Crystal record: Rh2CoPt3 (Cmmm)

Rh2CoPt3 was built from Ru2CoAl3 (Cmmm; itself a constructed crystal) by replacing Ru by Rh, then replacing Al by Pt.

How was it computed?
We optimised the atoms and lattice with plane-wave PBEsol in GPAW, keeping the symmetry. For comparison we relaxed it with the machine-learned potential SevenNet-l3i5.

Computing times, on virtual CPUs of a shared Intel Xeon server
Method | k-points | One run
PBEsol (GPAW) | 9×9×12 | 5 min on 8 CPUs
SevenNet-l3i5 | n/a | under 1 s on 1 CPU
PBEsol+DMFT (w2dynamics) | 10×10×10 | not given
One run is the wall time to compute the 6-atom cell from scratch, at fixed geometry with those k-points, plus any analysis of its bands, orbitals and charges, which differs between methods. DMFT's k-points and times are for primitive cells, which can have fewer atoms, and one run covers its bands and all the iterations of its loop.

The cell's proportions changed by 42% as it relaxed. The density of states is a broadened average over interpolated bands, and can be 20% or more from the value at the Fermi level itself. The spins were started parallel, and another order may lie lower.

What does the calculation predict?
Property | PBEsol | SevenNet-l3i5
Formation energy (eV/atom) | −0.017 | −0.048
Spin moment per atom (μB) | 0.58 | n/a
Volume per atom (Å³) | 13.95 | 14.54
Bulk modulus (GPa) | n/a | 252
Density of states within 0.4 eV of E_F (states/eV per atom) | 1.40 | n/a

It has no band gap in PBEsol, and the states at the Fermi level are mainly Rh d, Pt d and Co d. Dynamical mean-field theory (PBEsol+DMFT in w2dynamics; U = 7.3 eV and J = 0.88 eV on Co d; U = 4.5 eV and J = 0.67 eV on Rh d) describes the paramagnet at 600 K. Such results depend on U and J. The paramagnet is a metal whose quasiparticles are damped, so its mass enhancement is rough. It has a mass enhancement of 2.1 and unscreened d moments of up to 1.5 μB.

What is known of its stability?
At 0 K, SevenNet-l3i5 finds no imaginary vibration in a supercell of 48 atoms.

Where are the atoms?
The crystal is orthorhombic (Cmmm). Its primitive cell in extended XYZ format, in Å:
6
Lattice="1.9074 -5.7191 0 1.9074 5.7191 0 0 0 3.8359" pbc="T T T"
Pt 1.907 0 1.918
Pt 1.907 -3.832 1.918
Pt 1.907 3.832 1.918
Co 0 0 0
Rh 1.907 -1.858 0
Rh 1.907 1.858 0